Relaxed structures from a DFT study of MoOCl3 adsorbed on Mo(110) precovered with 5.3 O per nm²

They can include metastable forms and reference structures, such as a clean host or a free molecule. Learned potentials proposed many of the starting structures, and made any amorphous part.

A slab (Cl3Mo65O7), relaxed in rev-vdW-DF2 with the first 32 atoms held:
75
Lattice="10.9074 0 0 -3.6358 10.2836 0 0 0 22.5" pbc="T T F"
Mo 0 0 6
Mo 2.727 0 6
Mo 5.454 0 6
Mo 8.181 0 6
Mo -0.909 2.571 6
Mo 1.818 2.571 6
Mo 4.545 2.571 6
Mo 7.272 2.571 6
Mo -1.818 5.142 6
Mo 0.909 5.142 6
Mo 3.636 5.142 6
Mo 6.363 5.142 6
Mo -2.727 7.713 6
Mo 0 7.713 6
Mo 2.727 7.713 6
Mo 5.454 7.713 6
Mo 0.909 1.285 8.226
Mo 3.636 1.285 8.226
Mo 6.363 1.285 8.226
Mo 9.089 1.285 8.226
Mo 0 3.856 8.226
Mo 2.727 3.856 8.226
Mo 5.454 3.856 8.226
Mo 8.181 3.856 8.226
Mo -0.909 6.427 8.226
Mo 1.818 6.427 8.226
Mo 4.545 6.427 8.226
Mo 7.272 6.427 8.226
Mo -1.818 8.998 8.226
Mo 0.909 8.998 8.226
Mo 3.636 8.998 8.226
Mo 6.363 8.998 8.226
Mo 5.432 0.008 10.434
Mo 8.169 0.011 10.45
Mo 1.822 2.573 10.441
Mo -1.774 5.122 10.44
Mo 3.677 5.13 10.427
Mo 7.259 10.253 10.406
Mo 2.716 0.012 10.456
Mo -0.897 2.545 10.477
Mo 7.273 2.549 10.491
Mo 4.536 2.554 10.467
Mo 0.956 5.134 10.474
Mo 6.385 5.12 10.492
Mo -2.713 7.701 10.479
Mo 0.012 7.719 10.51
Mo 2.725 7.73 10.485
Mo 5.454 7.717 10.51
Mo 0.893 1.208 12.576
Mo 9.107 1.219 12.654
Mo 3.655 1.255 12.714
Mo 6.336 1.275 12.658
Mo 8.34 3.829 12.677
Mo 2.824 3.865 12.689
Mo 5.494 3.912 12.672
Mo 7.485 6.292 12.719
Mo -0.841 6.362 12.691
Mo 2.001 6.403 12.657
Mo 4.587 6.416 12.652
Mo -1.914 8.938 12.658
Mo 0.803 9.043 12.704
Mo 3.532 9.026 12.676
Mo 6.26 8.973 12.666
Mo 0.032 3.898 12.78
O 7.654 2.312 13.811
O 5.939 5.477 13.844
O -0.533 7.965 13.835
O 2.145 8.023 13.836
O 4.852 8.04 13.838
O 7.616 8.018 13.84
Mo 1.588 2.522 14.684
O 0.141 3.723 14.73
Cl 10.593 0.804 14.797
Cl 3.163 4.297 15.1
Cl 3.469 0.989 15.23

A slab (Cl3Mo65O7), relaxed in rev-vdW-DF2 with the first 32 atoms held:
75
Lattice="10.9074 0 0 -3.6358 10.2836 0 0 0 22.5" pbc="T T F"
Mo 0 0 6
Mo 2.727 0 6
Mo 5.454 0 6
Mo 8.181 0 6
Mo -0.909 2.571 6
Mo 1.818 2.571 6
Mo 4.545 2.571 6
Mo 7.272 2.571 6
Mo -1.818 5.142 6
Mo 0.909 5.142 6
Mo 3.636 5.142 6
Mo 6.363 5.142 6
Mo -2.727 7.713 6
Mo 0 7.713 6
Mo 2.727 7.713 6
Mo 5.454 7.713 6
Mo 0.909 1.285 8.226
Mo 3.636 1.285 8.226
Mo 6.363 1.285 8.226
Mo 9.089 1.285 8.226
Mo 0 3.856 8.226
Mo 2.727 3.856 8.226
Mo 5.454 3.856 8.226
Mo 8.181 3.856 8.226
Mo -0.909 6.427 8.226
Mo 1.818 6.427 8.226
Mo 4.545 6.427 8.226
Mo 7.272 6.427 8.226
Mo -1.818 8.998 8.226
Mo 0.909 8.998 8.226
Mo 3.636 8.998 8.226
Mo 6.363 8.998 8.226
Mo 7.315 2.534 10.411
Mo -0.895 2.568 10.444
Mo 1.811 2.579 10.418
Mo 4.558 2.587 10.436
Mo 5.416 7.719 10.444
Mo 0.01 0.002 10.512
Mo 2.73 0.024 10.487
Mo -1.81 5.134 10.477
Mo 3.62 5.15 10.497
Mo 6.377 5.133 10.453
Mo 0.898 5.163 10.49
Mo 0.006 7.696 10.453
Mo 2.753 7.712 10.476
Mo 8.167 7.724 10.483
Mo 1.837 10.279 10.482
Mo 4.557 10.279 10.507
Mo 0.132 3.842 12.609
Mo 2.818 3.799 12.642
Mo 5.555 3.764 12.563
Mo 8.178 3.82 12.64
Mo 7.223 6.409 12.577
Mo 0.973 8.97 12.599
Mo 0.878 1.342 12.691
Mo 3.56 1.305 12.671
Mo 6.33 1.288 12.671
Mo 9.057 1.338 12.728
Mo 4.58 6.342 12.661
Mo -0.946 6.484 12.728
Mo 6.379 8.868 12.725
Mo -1.753 8.988 12.727
Mo 1.752 6.532 12.789
Mo 3.734 8.93 12.865
O 4.92 0.294 13.792
O 4.207 4.654 13.808
O 8.522 5.417 13.791
O 7.662 0.352 13.879
O 0.443 5.447 13.856
O 3.244 7.269 13.912
O 2.208 0.487 14.012
Mo -3.226 9.887 14.645
Cl -0.457 1.87 14.931
Cl -1.648 8.085 15.125
Cl 5.753 8.61 15.293

A slab (Cl3Mo65O7), relaxed in rev-vdW-DF2 with the first 32 atoms held:
75
Lattice="10.9074 0 0 -3.6358 10.2836 0 0 0 22.5" pbc="T T F"
Mo 0 0 6
Mo 2.727 0 6
Mo 5.454 0 6
Mo 8.181 0 6
Mo -0.909 2.571 6
Mo 1.818 2.571 6
Mo 4.545 2.571 6
Mo 7.272 2.571 6
Mo -1.818 5.142 6
Mo 0.909 5.142 6
Mo 3.636 5.142 6
Mo 6.363 5.142 6
Mo -2.727 7.713 6
Mo 0 7.713 6
Mo 2.727 7.713 6
Mo 5.454 7.713 6
Mo 0.909 1.285 8.226
Mo 3.636 1.285 8.226
Mo 6.363 1.285 8.226
Mo 9.089 1.285 8.226
Mo 0 3.856 8.226
Mo 2.727 3.856 8.226
Mo 5.454 3.856 8.226
Mo 8.181 3.856 8.226
Mo -0.909 6.427 8.226
Mo 1.818 6.427 8.226
Mo 4.545 6.427 8.226
Mo 7.272 6.427 8.226
Mo -1.818 8.998 8.226
Mo 0.909 8.998 8.226
Mo 3.636 8.998 8.226
Mo 6.363 8.998 8.226
Mo 7.313 2.534 10.421
Mo -0.895 2.562 10.445
Mo 1.814 2.576 10.413
Mo 4.564 2.582 10.441
Mo 5.435 7.716 10.413
Mo 0.016 0.002 10.507
Mo 2.731 0.025 10.483
Mo -1.805 5.128 10.48
Mo 0.904 5.139 10.473
Mo 3.624 5.148 10.484
Mo 6.37 5.135 10.46
Mo 0.027 7.688 10.477
Mo 2.737 7.705 10.483
Mo 8.176 7.721 10.477
Mo 1.842 10.268 10.514
Mo 4.568 10.269 10.499
Mo 0.157 3.833 12.614
Mo 2.817 3.814 12.617
Mo 5.556 3.755 12.581
Mo 8.178 3.812 12.649
Mo 4.61 6.351 12.631
Mo 7.238 6.405 12.569
Mo 0.875 1.33 12.687
Mo 3.564 1.287 12.668
Mo 6.308 1.301 12.692
Mo 9.037 1.311 12.729
Mo -0.932 6.45 12.719
Mo 6.397 8.855 12.705
Mo -1.717 8.976 12.726
Mo 0.971 8.984 12.677
Mo 1.788 6.474 12.801
Mo 3.77 8.883 12.753
O 4.901 0.358 13.835
O 4.141 4.764 13.799
O 8.533 5.415 13.79
O 7.641 0.352 13.858
O 0.413 5.449 13.874
O 2.267 8.051 13.934
O 2.188 0.479 14.017
Mo -3.243 9.868 14.637
Cl -0.481 1.846 14.925
Cl -1.649 8.087 15.13
Cl 5.701 8.558 15.23

A slab (Cl3Mo65O7), relaxed in rev-vdW-DF2 with the first 32 atoms held:
75
Lattice="10.9074 0 0 -3.6358 10.2836 0 0 0 22.5" pbc="T T F"
Mo 0 0 6
Mo 2.727 0 6
Mo 5.454 0 6
Mo 8.181 0 6
Mo -0.909 2.571 6
Mo 1.818 2.571 6
Mo 4.545 2.571 6
Mo 7.272 2.571 6
Mo -1.818 5.142 6
Mo 0.909 5.142 6
Mo 3.636 5.142 6
Mo 6.363 5.142 6
Mo -2.727 7.713 6
Mo 0 7.713 6
Mo 2.727 7.713 6
Mo 5.454 7.713 6
Mo 0.909 1.285 8.226
Mo 3.636 1.285 8.226
Mo 6.363 1.285 8.226
Mo 9.089 1.285 8.226
Mo 0 3.856 8.226
Mo 2.727 3.856 8.226
Mo 5.454 3.856 8.226
Mo 8.181 3.856 8.226
Mo -0.909 6.427 8.226
Mo 1.818 6.427 8.226
Mo 4.545 6.427 8.226
Mo 7.272 6.427 8.226
Mo -1.818 8.998 8.226
Mo 0.909 8.998 8.226
Mo 3.636 8.998 8.226
Mo 6.363 8.998 8.226
Mo 7.225 2.595 10.407
Mo 6.354 5.138 10.438
Mo -0.015 7.72 10.418
Mo 5.478 7.709 10.44
Mo 5.449 0.017 10.5
Mo 8.184 0.023 10.451
Mo 1.842 2.534 10.461
Mo 4.533 2.579 10.498
Mo 9.987 2.577 10.463
Mo 0.904 5.12 10.459
Mo 3.639 5.136 10.488
Mo 9.071 5.139 10.467
Mo -2.713 7.699 10.482
Mo 2.771 7.72 10.48
Mo -3.621 10.271 10.513
Mo -0.901 10.281 10.484
Mo 8.978 1.344 12.57
Mo 0.041 3.8 12.582
Mo 8.165 3.869 12.639
Mo 1.78 6.411 12.573
Mo 7.276 6.541 12.626
Mo 0.942 8.96 12.636
Mo 0.818 1.317 12.686
Mo 6.375 1.255 12.684
Mo 5.567 3.835 12.703
Mo -0.842 6.433 12.69
Mo 4.628 6.425 12.725
Mo -1.677 8.947 12.704
Mo 3.679 8.894 12.695
Mo 6.331 9.072 12.671
Mo 3.534 1.322 12.806
Mo 2.628 3.87 12.77
O 10.254 0.441 13.825
O -1.344 4.767 13.791
O 7.698 8.093 13.829
O 2.312 9.896 13.819
O 2.167 0.357 13.884
O 4.99 2.203 13.853
O 4.027 7.63 14.298
Mo 3.063 5.868 14.664
Cl 5.41 5.135 14.933
Cl 0.856 6.944 14.926
Cl 2.247 3.644 15.257

A slab (Cl3Mo65O7), relaxed in rev-vdW-DF2 with the first 32 atoms held:
75
Lattice="10.9074 0 0 -3.6358 10.2836 0 0 0 22.5" pbc="T T F"
Mo 0 0 6
Mo 2.727 0 6
Mo 5.454 0 6
Mo 8.181 0 6
Mo -0.909 2.571 6
Mo 1.818 2.571 6
Mo 4.545 2.571 6
Mo 7.272 2.571 6
Mo -1.818 5.142 6
Mo 0.909 5.142 6
Mo 3.636 5.142 6
Mo 6.363 5.142 6
Mo -2.727 7.713 6
Mo 0 7.713 6
Mo 2.727 7.713 6
Mo 5.454 7.713 6
Mo 0.909 1.285 8.226
Mo 3.636 1.285 8.226
Mo 6.363 1.285 8.226
Mo 9.089 1.285 8.226
Mo 0 3.856 8.226
Mo 2.727 3.856 8.226
Mo 5.454 3.856 8.226
Mo 8.181 3.856 8.226
Mo -0.909 6.427 8.226
Mo 1.818 6.427 8.226
Mo 4.545 6.427 8.226
Mo 7.272 6.427 8.226
Mo -1.818 8.998 8.226
Mo 0.909 8.998 8.226
Mo 3.636 8.998 8.226
Mo 6.363 8.998 8.226
Mo -0.002 0.019 10.409
Mo -1.799 5.135 10.446
Mo 3.612 5.14 10.406
Mo 5.456 7.715 10.444
Mo 9.989 2.545 10.468
Mo 1.799 2.58 10.503
Mo 4.573 2.556 10.485
Mo 7.287 2.556 10.476
Mo 0.878 5.133 10.495
Mo 6.366 5.136 10.492
Mo -2.716 7.72 10.466
Mo 0.014 7.687 10.502
Mo 2.718 7.698 10.461
Mo -0.874 10.271 10.48
Mo 1.85 10.256 10.465
Mo 4.536 10.268 10.454
Mo 0.985 1.272 12.65
Mo 3.673 1.271 12.607
Mo 2.806 3.811 12.631
Mo 8.205 3.837 12.628
Mo 4.484 6.401 12.578
Mo -1.844 9.027 12.635
Mo 6.404 9.044 12.604
Mo 6.412 1.279 12.744
Mo 9.169 1.254 12.653
Mo 5.425 3.918 12.679
Mo 1.875 6.387 12.712
Mo 7.316 6.36 12.674
Mo -0.976 6.479 12.719
Mo 1.014 8.989 12.719
Mo 3.744 9.019 12.688
Mo -0.134 3.906 12.83
O 2.377 2.249 13.822
O 6.805 3.006 13.845
O -0.5 8.124 13.836
O 4.947 0.387 13.883
O -0.397 2.192 13.857
O 0.408 5.472 13.888
O 5.898 5.72 14.021
Mo 5.342 7.682 14.554
Cl 3.184 6.447 14.944
Cl 7.444 8.995 14.926
Cl 4.04 9.667 15.16
